Relaxed point defects in NaSiGe2P3 (Pmc21)

Each is one defect in a periodic cell, named by the atoms that it adds and removes. Nearby atoms may have rearranged, and its site needn't be the most stable one. Unless it was free, the lattice is the bulk crystal's, which may come from another functional.

One interstitial Si atom (Ge16Na8P24Si9, charge +1, atomic moments summing to 0.5 μB), loosely relaxed in r2SCAN:
57
Lattice="7.1891 8.4182 0 7.1891 -8.4182 0 7.1891 0 -10.2482" pbc="T T T"
Si 10.821 -1.431 -10.174
Si 14.339 6.987 -10.174
P 14.311 0.63 -9.456
P 18.043 0.63 -9.453
Na 12.598 -5.254 -9.358
Na 12.566 3.162 -9.353
Na 16.179 3.24 -9.403
Na 16.176 -5.29 -9.321
P 7.183 0.605 -9.252
P 10.79 0.606 -9.254
P 10.805 -3.005 -8.596
P 14.383 -2.972 -8.643
P 10.78 5.446 -8.643
P 14.354 5.413 -8.596
Ge 16.176 0.214 -8.102
Ge 12.612 0.061 -7.872
Ge 19.742 0.06 -7.869
Ge 8.987 0.009 -7.828
Si 16.176 -2.127 -7.595
Ge 8.985 -2.424 -7.14
Ge 12.607 -2.362 -7.133
Ge 12.553 6.055 -7.13
P 16.175 1.967 -6.523
P 12.587 -6.494 -6.437
P 8.986 1.877 -6.389
P 12.574 1.923 -6.437
Si 10.764 -6.87 -5.165
Ge 16.178 -2.131 -5.189
Si 14.398 1.546 -5.165
Si 7.174 1.429 -5.1
Si 10.798 1.429 -5.099
Na 8.987 -3.171 -4.283
P 3.501 -0.525 -4.26
P 14.468 -0.527 -4.26
Na 12.737 -3.229 -4.243
P 7.147 -0.66 -4.238
P 10.823 -0.66 -4.239
Na 12.434 5.188 -4.237
P 7.178 -5.339 -3.543
P 10.792 -5.337 -3.543
P 7.165 2.872 -3.407
P 10.807 2.872 -3.407
Na 8.987 4.8 -2.924
Ge 8.985 -0.188 -2.837
Ge 5.378 -0.083 -2.784
Ge 12.592 -0.083 -2.785
Ge 16.174 0.101 -2.721
Ge 8.985 -5.875 -2.075
Ge 8.985 2.129 -1.995
Ge 5.324 2.331 -2.026
Ge 12.647 2.33 -2.025
P 8.986 -1.982 -1.332
P 5.349 -1.939 -1.328
P 12.623 -1.938 -1.329
P 8.985 6.734 -1.187
Si 7.167 -1.471 -0.065
Si 10.806 -1.471 -0.064

One interstitial Si atom (Ge16Na8P24Si9, charge +3, atomic moments summing to 0.5 μB), relaxed in r2SCAN:
57
Lattice="7.1891 8.4182 0 7.1891 -8.4182 0 7.1891 0 -10.2482" pbc="T T T"
Si 10.793 -1.552 -10.164
Si 17.962 -1.553 -10.164
Si 14.378 6.892 -10.216
Na 12.524 -5.34 -9.404
Na 16.233 -5.336 -9.407
P 7.191 0.551 -9.336
Na 12.625 3.095 -9.297
Na 16.128 3.085 -9.295
P 10.821 0.506 -9.247
P 14.378 0.474 -9.209
P 17.936 0.504 -9.245
P 14.378 -3.112 -8.676
P 14.378 5.362 -8.587
P 10.761 -3.116 -8.543
P 10.804 5.306 -8.538
Ge 8.968 -0.017 -7.886
Ge 19.791 -0.017 -7.887
Ge 12.584 -0.014 -7.763
Ge 16.171 -0.015 -7.762
Ge 12.624 -2.494 -7.203
Ge 16.129 -2.492 -7.199
Ge 8.955 -2.447 -7.099
Ge 12.614 5.973 -7.098
P 12.59 1.878 -6.379
P 16.165 1.876 -6.379
P 12.654 -6.619 -6.343
P 8.911 1.8 -6.343
Si 14.376 -4.575 -6.155
Si 10.764 -6.883 -5.039
Si 7.188 1.246 -5.008
Si 10.803 1.536 -5.039
Si 14.377 1.5 -5.022
Na 8.96 -3.12 -4.176
Na 12.619 5.298 -4.178
P 14.378 -0.553 -4.091
P 3.609 -0.526 -4.135
P 10.769 -0.526 -4.137
Na 12.467 -2.982 -4.047
P 7.189 -0.689 -3.999
Na 9.109 5.435 -4.045
P 7.189 3.041 -3.652
P 10.762 -5.3 -3.482
P 10.805 3.118 -3.481
P 7.188 -5.341 -3.443
Ge 12.565 0.008 -2.664
Ge 16.19 0.011 -2.664
Ge 5.365 0.003 -2.645
Ge 9.012 0.003 -2.646
Ge 5.389 2.526 -2.074
Ge 8.989 2.524 -2.075
Ge 8.99 -5.957 -2.013
Ge 12.576 2.458 -2.012
P 5.365 -1.922 -1.286
P 9.011 -1.921 -1.285
P 12.562 -1.909 -1.267
P 9.004 6.511 -1.267
Si 7.188 -1.526 -0.005

One interstitial Si atom (Ge16Na8P24Si9, charge -1, atomic moments summing to 0.5 μB), loosely relaxed in r2SCAN:
57
Lattice="7.1891 8.4182 0 7.1891 -8.4182 0 7.1891 0 -10.2482" pbc="T T T"
Si 10.775 -1.549 -10.167
Si 17.978 -1.55 -10.167
Si 14.378 6.623 -10.224
Si 14.378 -1.496 -10.14
Na 12.551 3.018 -9.3
Na 16.215 3.017 -9.303
Si 7.187 0.22 -9.188
P 10.766 0.491 -9.204
P 14.379 0.547 -9.208
P 17.989 0.489 -9.202
Na 12.515 -5.256 -8.934
Na 9.054 3.161 -8.941
P 14.38 5.149 -8.551
P 10.79 -3.083 -8.546
P 14.378 -3.014 -8.51
P 10.777 5.334 -8.547
Ge 12.577 -0.011 -7.776
Ge 16.178 -0.013 -7.774
Ge 9.017 -0.117 -7.736
Ge 12.549 8.3 -7.733
Ge 8.987 -2.56 -7.078
Ge 12.573 -2.428 -7.07
Ge 16.183 -2.433 -7.069
Ge 12.581 5.854 -7.08
P 12.578 -6.635 -6.359
P 8.987 1.783 -6.36
P 12.574 1.873 -6.346
P 16.181 1.872 -6.346
Si 10.797 -6.902 -5.014
Si 7.188 1.487 -5.028
Si 10.769 1.515 -5.015
Si 14.377 1.525 -4.995
Na 12.582 -3.067 -4.176
Na 8.997 5.352 -4.177
Na 8.974 -3.098 -4.095
P 3.612 -0.532 -4.078
P 7.189 -0.533 -4.053
P 10.766 -0.533 -4.08
P 14.378 -0.531 -4.08
Na 12.599 5.322 -4.092
P 10.831 -5.286 -3.515
P 7.189 3.1 -3.476
P 10.735 3.133 -3.518
P 7.188 -5.354 -3.361
Ge 5.389 0.04 -2.621
Ge 8.989 0.04 -2.623
Ge 12.574 -0.005 -2.626
Ge 16.18 -0.006 -2.625
Ge 5.384 2.527 -2.023
Ge 8.995 2.528 -2.025
Ge 9.028 -6.004 -1.91
Ge 12.535 2.416 -1.91
P 12.535 -1.987 -1.31
P 9.031 6.429 -1.312
P 5.403 -1.88 -1.233
P 8.974 -1.881 -1.235
P 7.186 -6.462 -0.209

One interstitial P atom (Ge16Na8P25Si8, charge +1), relaxed in r2SCAN:
57
Lattice="7.1891 8.4182 0 7.1891 -8.4182 0 7.1891 0 -10.2482" pbc="T T T"
Si 10.839 -1.547 -10.219
Si 14.413 -1.47 -10.18
Si 18.013 -1.486 -10.178
Si 14.414 6.926 -10.184
Na 15.993 2.975 -9.399
Na 12.628 -5.341 -9.342
Na 12.539 3.087 -9.321
Na 16.208 -5.326 -9.204
P 10.864 0.447 -9.187
P 7.236 0.54 -9.229
P 14.443 0.554 -9.225
P 18.011 0.559 -9.245
P 10.508 -3.323 -8.92
P 10.827 5.349 -8.612
P 14.304 5.336 -8.601
P 14.379 -2.963 -8.47
Ge 9.023 -0.034 -7.799
Ge 12.691 0.046 -7.766
Ge 16.248 -0.002 -7.765
Ge 19.797 -0.004 -7.797
Ge 8.936 -2.482 -7.263
Ge 16.275 -2.463 -7.101
Ge 12.561 5.97 -7.113
P 13.216 -2.026 -6.854
Ge 11.34 -3.588 -6.758
P 12.633 -6.522 -6.383
P 9.054 1.853 -6.398
P 12.647 1.907 -6.355
P 16.235 1.918 -6.373
Si 7.251 1.537 -5.06
Si 10.837 -6.83 -5.011
Si 10.843 1.538 -5.037
Si 14.457 1.578 -5.007
Na 9.086 -3.043 -4.202
Na 12.639 5.392 -4.175
P 7.244 -0.51 -4.129
P 10.873 -0.495 -4.091
P 3.63 -0.45 -4.074
Na 9.047 5.427 -4.137
Na 12.733 -2.983 -3.968
P 14.473 -0.432 -4.01
P 7.26 3.123 -3.491
P 10.833 3.145 -3.482
P 10.866 -5.252 -3.409
P 7.264 -5.232 -3.449
Ge 9.038 0.039 -2.672
Ge 5.462 0.06 -2.669
Ge 9.058 -8.269 -2.584
Ge 12.643 0.117 -2.621
Ge 5.49 2.515 -2.001
Ge 9.046 2.511 -2.033
Ge 12.633 2.588 -2.011
Ge 9.057 -5.814 -1.949
P 5.461 -1.865 -1.287
P 9.024 -1.871 -1.255
P 12.62 -1.815 -1.267
P 9.023 6.603 -1.288

One interstitial P atom (Ge16Na8P25Si8, charge +3), loosely relaxed in r2SCAN:
57
Lattice="7.1891 8.4182 0 7.1891 -8.4182 0 7.1891 0 -10.2482" pbc="T T T"
Si 10.809 -1.513 -10.095
Si 17.949 -1.513 -10.095
Si 14.378 6.914 -10.089
P 14.379 0.728 -9.491
Na 12.56 3.318 -9.442
Na 16.198 3.315 -9.445
P 10.711 0.594 -9.294
P 18.045 0.593 -9.294
Na 12.578 -5.324 -9.229
Na 16.182 -5.322 -9.229
P 7.189 0.558 -9.207
P 14.378 -2.957 -8.737
P 14.378 5.375 -8.474
P 10.836 -3.005 -8.352
P 10.729 5.416 -8.349
Ge 12.61 0.333 -7.987
Ge 16.146 0.334 -7.986
Ge 8.978 0.026 -7.757
Ge 19.777 0.025 -7.757
Ge 12.755 -2.008 -7.371
Ge 15.998 -2.008 -7.369
Ge 8.953 -2.375 -6.977
Ge 12.614 6.042 -6.977
P 12.563 2.018 -6.382
P 16.194 2.018 -6.381
P 12.591 -6.528 -6.324
P 8.976 1.892 -6.324
P 14.376 -2.231 -5.532
Si 10.775 -6.97 -5.051
Si 10.793 1.447 -5.053
Si 14.378 1.628 -5.099
Si 7.189 1.43 -4.994
P 3.548 -0.667 -4.224
P 7.189 -0.674 -4.161
P 10.83 -0.666 -4.222
P 14.379 -0.457 -4.168
Na 8.992 -3.226 -4.114
Na 12.59 5.193 -4.114
Na 12.527 -3.386 -3.724
Na 9.045 5.031 -3.733
P 10.752 -5.487 -3.394
P 7.191 -5.393 -3.388
P 10.816 2.929 -3.395
P 7.189 2.881 -3.302
Ge 5.35 -0.149 -2.76
Ge 9.028 -0.148 -2.759
Ge 12.514 -0.124 -2.658
Ge 9.055 8.294 -2.658
Ge 8.977 -6.086 -1.945
Ge 5.345 2.222 -1.945
Ge 9.033 2.223 -1.945
Ge 12.593 2.33 -1.947
P 5.354 -1.971 -1.261
P 9.024 -1.97 -1.26
P 12.578 -1.98 -1.151
P 8.991 6.437 -1.151
Si 7.189 -1.4 -0.096

One interstitial P atom (Ge16Na8P25Si8, charge -1), loosely relaxed in r2SCAN:
57
Lattice="7.1891 8.4182 0 7.1891 -8.4182 0 7.1891 0 -10.2482" pbc="T T T"
Si 10.752 -1.553 -10.178
Si 18.015 -1.553 -10.18
Si 14.385 -1.445 -10.159
Na 12.579 -5.259 -9.187
Na 16.202 -5.253 -9.16
P 10.726 0.518 -9.23
P 18.053 0.52 -9.232
P 14.387 0.586 -9.206
Na 12.605 3.122 -9.243
Na 16.182 3.114 -9.247
P 14.383 -3.011 -8.579
P 7.2 1.028 -8.636
P 14.382 5.489 -8.65
P 10.784 -3.066 -8.543
P 10.801 5.356 -8.54
Ge 12.563 0.004 -7.79
Ge 16.212 0.011 -7.789
Ge 12.543 -8.403 -7.635
Ge 9.043 0.008 -7.641
Ge 8.972 -2.457 -7.1
Ge 12.592 -2.431 -7.107
Ge 16.178 -2.423 -7.113
Ge 12.609 5.965 -7.096
P 12.511 -6.479 -6.264
P 9.046 1.932 -6.269
P 12.589 1.865 -6.318
P 16.171 1.871 -6.314
Si 14.379 1.445 -4.976
Si 7.184 1.571 -4.995
Si 10.763 -6.864 -4.933
Si 10.799 1.55 -4.948
Na 12.528 -3.171 -4.255
Na 9.017 5.27 -4.254
Na 8.936 -3.133 -4.086
P 14.377 -0.626 -4.092
P 3.635 -0.545 -4.134
P 7.185 -0.483 -4.067
P 10.737 -0.548 -4.147
Na 12.629 5.292 -4.079
P 10.734 -5.293 -3.378
P 7.185 3.132 -3.398
P 10.811 3.134 -3.404
P 7.185 -5.48 -3.29
Ge 12.528 -0.137 -2.652
Ge 5.373 0.049 -2.637
Ge 9.003 0.052 -2.647
Ge 9.029 8.288 -2.643
Ge 5.363 2.519 -1.963
Ge 9.012 2.523 -1.969
Ge 12.549 2.278 -1.86
Ge 8.978 -6.152 -1.825
P 12.457 -2.16 -1.4
P 9.107 6.274 -1.388
P 5.404 -1.855 -1.23
P 8.982 -1.848 -1.235
P 7.143 -7.877 -0.415
Si 7.182 6.768 -0.242

One interstitial P atom (Ge16Na8P25Si8, charge -3), loosely relaxed in r2SCAN:
57
Lattice="7.1891 8.4182 0 7.1891 -8.4182 0 7.1891 0 -10.2482" pbc="T T T"
Si 10.813 -1.531 -10.203
Si 14.386 -1.506 -10.213
Si 17.946 -1.536 -10.208
Si 14.38 6.908 -10.182
Na 12.604 -5.402 -9.254
Na 16.151 -5.402 -9.259
P 10.769 0.504 -9.268
P 14.386 0.534 -9.244
P 17.975 0.481 -9.239
Na 12.562 3.009 -9.203
Na 16.209 3.007 -9.197
P 7.181 0.463 -9.145
P 10.793 -3.148 -8.68
P 10.783 5.261 -8.694
P 14.383 5.279 -8.66
P 14.377 -3.103 -8.609
Ge 9.031 -0.103 -7.756
Ge 12.571 -0.078 -7.785
Ge 16.172 -0.092 -7.775
Ge 12.533 8.292 -7.742
Ge 9.014 -2.575 -7.201
Ge 12.557 5.825 -7.205
Ge 16.157 -2.662 -7.061
Ge 12.61 -2.668 -7.035
P 12.536 -6.562 -6.437
P 9.039 1.862 -6.432
P 12.587 1.901 -6.416
P 16.177 1.881 -6.414
P 14.284 -4.185 -5.758
Si 10.78 -6.884 -5.084
Si 10.799 1.54 -5.086
Si 14.379 1.564 -5.098
Si 7.185 2.057 -5.038
Na 8.992 -3.009 -4.227
P 7.194 -0.279 -4.202
Na 12.574 5.41 -4.226
P 3.577 -0.498 -4.12
P 10.806 -0.497 -4.131
P 14.381 -0.459 -4.134
Na 12.597 -3.07 -3.887
Na 8.925 5.342 -3.947
P 7.196 -5.259 -3.532
P 10.811 -5.326 -3.452
P 10.754 3.099 -3.453
P 7.206 3.082 -2.993
Ge 5.402 0.028 -2.696
Ge 8.986 0.025 -2.699
Ge 12.594 0.087 -2.68
Ge 16.164 0.086 -2.674
Ge 8.972 -5.862 -2.035
Ge 12.6 2.56 -2.045
Ge 9.127 2.35 -1.812
Ge 5.271 2.365 -1.822
P 5.419 -1.886 -1.308
P 8.965 -1.893 -1.315
P 12.583 -1.813 -1.279
P 8.987 6.598 -1.279

One interstitial P atom (Ge16Na8P25Si8, charge +2, atomic moments summing to 0.5 μB), loosely relaxed in r2SCAN:
57
Lattice="7.1891 8.4182 0 7.1891 -8.4182 0 7.1891 0 -10.2482" pbc="T T T"
Si 10.795 -1.525 -10.125
Si 17.963 -1.525 -10.128
Si 14.378 6.916 -10.128
P 14.379 0.664 -9.427
Na 12.568 3.238 -9.414
Na 16.195 3.237 -9.408
P 10.724 0.57 -9.289
P 18.031 0.569 -9.289
Na 12.588 -5.313 -9.222
Na 16.171 -5.313 -9.221
P 7.19 0.545 -9.212
P 14.38 -2.969 -8.625
P 10.796 -3.043 -8.452
P 10.774 5.371 -8.461
P 14.379 5.357 -8.537
Ge 12.6 0.236 -7.939
Ge 16.157 0.228 -7.938
Ge 8.984 -0.012 -7.772
Ge 19.772 -0.012 -7.774
Ge 12.671 -2.101 -7.251
Ge 16.091 -2.112 -7.247
Ge 8.957 -2.435 -7.043
Ge 12.608 5.983 -7.047
P 12.557 1.994 -6.395
P 16.198 1.988 -6.394
P 12.592 -6.559 -6.342
P 8.977 1.86 -6.341
P 14.374 -2.105 -5.483
Si 10.778 -6.962 -5.051
Si 10.791 1.457 -5.051
Si 14.377 1.667 -5.094
Si 7.189 1.421 -5.009
Na 9.009 -3.182 -4.154
P 3.551 -0.635 -4.177
P 10.828 -0.633 -4.176
Na 12.563 5.235 -4.16
P 7.189 -0.663 -4.144
P 14.375 -0.372 -4.113
Na 12.541 -3.349 -3.782
Na 9.03 5.071 -3.783
P 10.767 -5.454 -3.41
P 7.19 -5.321 -3.403
P 10.8 2.965 -3.41
P 7.189 2.894 -3.335
Ge 5.367 -0.127 -2.724
Ge 9.012 -0.124 -2.724
Ge 12.515 -0.052 -2.631
Ge 9.051 8.364 -2.634
Ge 8.981 -6.014 -1.952
Ge 5.358 2.264 -1.954
Ge 9.02 2.267 -1.953
Ge 12.586 2.408 -1.953
P 5.367 -1.972 -1.252
P 9.011 -1.97 -1.253
P 12.587 -1.938 -1.203
P 8.982 6.48 -1.201
Si 7.189 -1.453 -0.024

Na in place of one Ge atom (Ge15Na9P24Si8, charge +1), relaxed in r2SCAN:
56
Lattice="7.1891 8.4182 0 7.1891 -8.4182 0 7.1891 0 -10.2482" pbc="T T T"
Si 17.963 -1.289 -10.221
Si 14.34 -1.686 -10.148
Si 10.788 -1.498 -10.122
Si 14.317 7.013 -10.129
Na 12.419 -5.113 -9.587
P 18.07 0.846 -9.445
Na 16.117 -5.192 -9.271
P 7.266 0.682 -9.31
P 14.441 0.346 -9.183
P 10.871 0.534 -9.183
Na 12.615 3.053 -9.212
Na 16.04 3.145 -9.242
P 14.21 -3.263 -8.631
P 10.6 -3.065 -8.548
P 14.151 5.487 -8.521
P 17.599 -2.324 -8.257
Ge 16.447 -0.058 -8.019
Ge 12.631 -8.12 -7.899
Ge 8.993 0.039 -7.813
Ge 12.621 -0.151 -7.722
Ge 12.474 -2.625 -7.138
Ge 8.83 -2.39 -7.084
Ge 12.459 6.387 -7.011
P 16.236 1.671 -6.422
P 12.614 1.788 -6.379
P 9 1.909 -6.368
P 12.591 -6.366 -6.342
Na 15.514 -2.68 -6.31
Si 14.416 1.395 -5.081
Si 10.793 1.456 -5.06
Si 10.829 -6.932 -5.033
Si 7.192 1.532 -5.045
Na 12.521 -3.163 -4.16
Na 9.008 -3.108 -4.17
Na 12.621 5.277 -4.191
P 3.588 -0.561 -4.082
P 10.76 -0.596 -4.142
P 14.432 -0.64 -4.116
P 7.16 -0.537 -4.134
P 7.247 -5.399 -3.547
P 10.79 -5.355 -3.45
P 10.818 2.992 -3.449
P 7.22 3.076 -3.432
Na 9.136 5.183 -3.363
Ge 12.584 -0.075 -2.725
Ge 8.96 -0.036 -2.693
Ge 5.388 -0.011 -2.645
Ge 16.177 0.029 -2.632
Ge 12.664 2.374 -2.082
Ge 8.992 -5.939 -1.998
Ge 9.007 2.381 -1.968
Ge 5.402 2.457 -1.984
P 5.361 -1.925 -1.263
P 8.998 -1.895 -1.246
P 12.558 -1.899 -1.223
P 8.956 6.628 -1.137

Na in place of one Ge atom (Ge15Na9P24Si8, charge +3), relaxed in r2SCAN:
56
Lattice="7.1891 8.4182 0 7.1891 -8.4182 0 7.1891 0 -10.2482" pbc="T T T"
Si 14.395 -1.453 -10.241
Si 17.954 -1.456 -10.202
Si 10.808 -1.449 -10.098
Si 14.334 6.969 -10.095
Na 16.045 3.312 -9.498
P 18.036 0.664 -9.357
Na 12.479 -5.281 -9.349
Na 16.117 -5.224 -9.264
P 14.353 0.623 -9.322
Na 12.462 3.223 -9.301
P 7.187 0.618 -9.225
P 10.777 0.618 -9.222
P 14.185 -3.061 -8.733
P 17.869 -2.931 -8.55
P 10.682 -3.029 -8.498
P 14.278 5.414 -8.484
Ge 16.22 0.359 -7.986
Ge 12.574 -8.307 -7.795
Ge 8.977 0.079 -7.777
Ge 12.588 0.123 -7.81
Ge 12.626 -2.308 -7.158
Ge 8.927 -2.323 -7.004
Ge 12.439 6.116 -7.021
Na 15.932 -2.32 -6.423
P 12.563 -6.457 -6.34
P 8.982 1.943 -6.332
P 12.595 1.947 -6.341
P 16.181 1.944 -6.305
Si 10.804 -6.925 -4.997
Si 7.174 1.479 -5.043
Si 10.79 1.474 -5.045
Si 14.364 1.481 -5.01
Na 12.566 -3.213 -4.169
P 7.148 -0.614 -4.199
P 10.802 -0.624 -4.209
Na 8.994 -3.204 -4.128
P 3.539 -0.598 -4.131
P 14.423 -0.611 -4.141
Na 12.607 5.215 -4.149
P 7.196 -5.393 -3.396
P 10.789 -5.386 -3.377
P 7.181 2.992 -3.399
P 10.81 2.978 -3.395
Na 9.034 5.121 -3.373
Ge 8.977 -0.129 -2.793
Ge 5.372 -0.082 -2.716
Ge 12.589 -0.135 -2.724
Ge 16.171 -0.015 -2.632
Ge 8.994 2.24 -2.035
Ge 5.4 2.327 -1.97
Ge 12.598 2.283 -2.004
Ge 8.986 -5.998 -1.942
P 8.992 -1.927 -1.285
P 12.587 -1.952 -1.223
P 5.364 -1.93 -1.234
P 8.974 6.58 -1.113

Na in place of one Ge atom (Ge15Na9P24Si8, charge -1), relaxed in r2SCAN:
56
Lattice="7.1891 8.4182 0 7.1891 -8.4182 0 7.1891 0 -10.2482" pbc="T T T"
Si 14.342 -1.579 -10.132
Si 17.961 -1.579 -10.131
Si 10.784 -1.463 -10.134
Si 14.334 6.957 -10.134
Na 12.447 -5.365 -9.304
Na 16.154 -5.261 -9.338
Na 12.664 3.055 -9.304
P 14.404 0.471 -9.173
P 17.901 0.47 -9.171
P 7.135 0.575 -9.203
P 10.796 0.575 -9.205
Na 16.157 3.033 -9.208
P 14.218 -3.233 -8.712
P 10.895 5.19 -8.705
P 10.711 -3.034 -8.551
P 14.404 5.385 -8.552
Ge 12.59 -0.056 -7.77
Ge 19.717 -0.053 -7.77
Ge 8.966 0.042 -7.799
Ge 16.152 -0.154 -7.59
Ge 12.58 -2.538 -7.157
Ge 12.537 5.884 -7.157
Ge 8.963 -2.387 -7.089
Na 16.146 -2.993 -6.788
P 12.549 -6.551 -6.379
P 8.966 1.93 -6.36
P 12.57 1.865 -6.379
P 16.153 1.979 -6.4
Si 10.73 -6.833 -5.057
Si 14.387 1.585 -5.056
Si 7.159 1.539 -5.043
Si 10.772 1.54 -5.041
Na 8.967 -3.038 -4.169
Na 12.545 -3.016 -4.18
Na 12.584 5.403 -4.185
P 3.546 -0.467 -4.102
P 7.168 -0.487 -4.079
P 10.762 -0.487 -4.079
P 14.386 -0.466 -4.1
P 7.155 -5.257 -3.469
P 10.774 -5.257 -3.47
P 7.169 3.115 -3.458
P 10.759 3.116 -3.456
Na 8.97 5.335 -3.524
Ge 5.349 0.075 -2.655
Ge 12.582 0.071 -2.652
Ge 8.967 -8.297 -2.636
Ge 8.965 0.024 -2.615
Ge 8.965 -5.834 -2.014
Ge 5.361 2.529 -1.997
Ge 8.964 2.485 -1.975
Ge 12.568 2.525 -1.999
P 5.356 -1.826 -1.268
P 12.571 -1.83 -1.264
P 8.963 -1.89 -1.243
P 8.964 6.681 -1.185

Na in place of one Ge atom (Ge15Na9P24Si8, charge -3), relaxed in r2SCAN:
56
Lattice="7.1891 8.4182 0 7.1891 -8.4182 0 7.1891 0 -10.2482" pbc="T T T"
Si 10.804 -1.462 -10.164
Si 14.379 -1.543 -10.18
Si 17.975 -1.543 -10.179
Si 14.359 6.956 -10.166
P 7.094 0.577 -9.379
P 10.882 0.578 -9.379
Na 12.587 -5.401 -9.232
P 14.413 0.471 -9.172
P 17.939 0.471 -9.171
Na 12.585 3.018 -9.231
Na 16.175 3.027 -9.17
Na 8.984 2.808 -9.146
P 10.79 -3.147 -8.666
P 14.375 5.273 -8.666
P 14.378 -3.133 -8.609
P 10.782 5.284 -8.61
Ge 12.504 -0.038 -7.854
Ge 19.849 -0.034 -7.855
Ge 16.175 -0.135 -7.73
Na 8.987 -0.141 -7.449
Ge 12.537 -2.502 -7.181
Ge 12.624 5.92 -7.186
Ge 8.988 -2.906 -7.117
Ge 16.174 -2.579 -7.124
P 12.605 -6.561 -6.376
P 16.175 1.814 -6.372
P 12.561 1.856 -6.378
P 8.989 2.298 -6.219
Si 10.805 -6.9 -5.046
Si 14.357 1.518 -5.045
Si 7.247 1.662 -5.019
Si 10.73 1.661 -5.02
Na 8.987 -3.025 -4.186
Na 12.557 -3.028 -4.194
Na 8.985 5.241 -4.202
Na 12.613 5.392 -4.198
P 3.608 -0.505 -4.074
P 14.362 -0.506 -4.075
P 7.219 -0.416 -4.102
P 10.758 -0.418 -4.103
P 7.182 -5.314 -3.452
P 10.794 -5.316 -3.452
P 7.126 3.156 -3.359
P 10.847 3.158 -3.36
Ge 5.413 0.045 -2.617
Ge 12.561 0.043 -2.615
Ge 16.174 0.026 -2.637
Ge 8.99 0.093 -2.629
Ge 8.988 -5.922 -1.997
Ge 8.987 2.56 -1.952
Ge 5.345 2.501 -1.915
Ge 12.629 2.5 -1.919
P 5.413 -1.914 -1.295
P 8.988 -1.855 -1.281
P 12.562 -1.918 -1.295
P 8.988 6.548 -1.258

Na in place of one Ge atom (Ge15Na9P24Si8, charge +2, atomic moments summing to 0.5 μB), relaxed in r2SCAN:
56
Lattice="7.1891 8.4182 0 7.1891 -8.4182 0 7.1891 0 -10.2482" pbc="T T T"
Si 17.917 -1.324 -10.164
Si 10.801 -1.479 -10.124
Si 14.319 6.987 -10.12
Na 12.4 -5.227 -9.483
Na 16.109 -5.24 -9.413
P 18.047 0.805 -9.399
P 7.237 0.655 -9.297
Na 12.667 3.063 -9.266
Na 16.063 3.187 -9.279
P 14.459 0.431 -9.18
P 10.862 0.562 -9.206
P 14.157 -3.176 -8.798
P 10.669 -3.048 -8.531
P 14.167 5.47 -8.502
P 17.416 -2.292 -8.147
Ge 12.611 -8.181 -7.877
Ge 16.416 -0.036 -7.949
Ge 12.628 -0.055 -7.752
Ge 8.997 0.025 -7.842
Ge 12.56 -2.485 -7.146
Ge 8.865 -2.378 -7.059
Ge 12.434 6.318 -6.976
P 12.602 -6.398 -6.355
P 16.22 1.702 -6.389
P 9.017 1.846 -6.363
P 12.636 1.837 -6.368
Na 15.257 -3.884 -6.346
Si 7.195 1.5 -5.051
Si 10.828 -6.908 -5.026
Si 14.412 1.405 -5.039
Si 10.83 1.48 -5.047
Na 9.007 -3.095 -4.154
Na 12.651 5.292 -4.159
Na 12.538 -3.078 -4.093
P 10.797 -0.568 -4.136
P 14.416 -0.621 -4.057
P 3.606 -0.531 -4.076
P 7.17 -0.541 -4.124
P 7.243 -5.378 -3.517
P 10.798 -5.316 -3.465
P 10.83 3.04 -3.457
P 7.245 3.107 -3.497
Na 9.193 5.323 -3.486
Ge 5.4 0.048 -2.655
Ge 8.99 0.01 -2.72
Ge 12.582 -0.037 -2.657
Ge 9.002 -8.373 -2.614
Ge 9.01 -5.918 -2.012
Ge 9.014 2.438 -2
Ge 12.652 2.433 -2.043
Ge 5.427 2.524 -2.015
P 5.361 -1.878 -1.282
P 9.009 -1.858 -1.286
P 12.53 -1.903 -1.179
P 8.965 6.613 -1.136
Si 7.181 -1.529 -0.002

Na in place of one Ge atom (Ge15Na9P24Si8, charge -2, atomic moments summing to 0.4 μB), relaxed in r2SCAN:
56
Lattice="7.1891 8.4182 0 7.1891 -8.4182 0 7.1891 0 -10.2482" pbc="T T T"
Si 10.786 -1.453 -10.175
Si 14.375 -1.533 -10.18
Si 17.979 -1.534 -10.18
Si 14.376 6.965 -10.176
P 7.119 0.554 -9.323
P 10.854 0.554 -9.32
Na 16.18 2.983 -9.277
Na 12.623 -5.406 -9.238
P 14.402 0.491 -9.195
P 17.949 0.491 -9.194
Na 12.547 3.011 -9.235
Na 8.987 2.82 -9.138
P 10.823 -3.139 -8.674
P 14.339 5.281 -8.673
P 14.386 -3.109 -8.595
P 10.778 5.31 -8.594
Ge 16.175 -0.097 -7.767
Ge 12.526 -0.028 -7.844
Ge 19.827 -0.028 -7.845
Na 8.985 -0.235 -7.395
Ge 12.558 -2.489 -7.16
Ge 12.604 5.93 -7.155
Ge 8.986 -3.081 -7.15
Ge 16.176 -2.532 -7.114
P 12.602 -6.557 -6.382
P 16.175 1.814 -6.37
P 12.562 1.861 -6.381
P 8.987 2.249 -6.239
Si 10.811 -6.898 -5.046
Si 14.351 1.52 -5.045
Si 7.243 1.664 -5.023
Si 10.731 1.663 -5.024
Na 12.57 -3.031 -4.183
Na 8.984 5.243 -4.223
Na 12.601 5.388 -4.177
Na 8.992 -3.017 -4.113
P 3.608 -0.506 -4.082
P 14.363 -0.507 -4.082
P 7.214 -0.414 -4.102
P 10.762 -0.415 -4.102
P 7.183 -5.313 -3.453
P 10.794 -5.313 -3.453
P 7.129 3.16 -3.367
P 10.845 3.162 -3.37
Ge 5.407 0.048 -2.623
Ge 12.567 0.048 -2.622
Ge 16.174 0.038 -2.648
Ge 8.988 0.102 -2.629
Ge 8.989 -5.913 -1.991
Ge 8.989 2.574 -1.967
Ge 5.351 2.513 -1.92
Ge 12.624 2.513 -1.924
P 5.406 -1.913 -1.287
P 12.568 -1.915 -1.288
P 8.988 -1.841 -1.278
P 8.988 6.556 -1.272
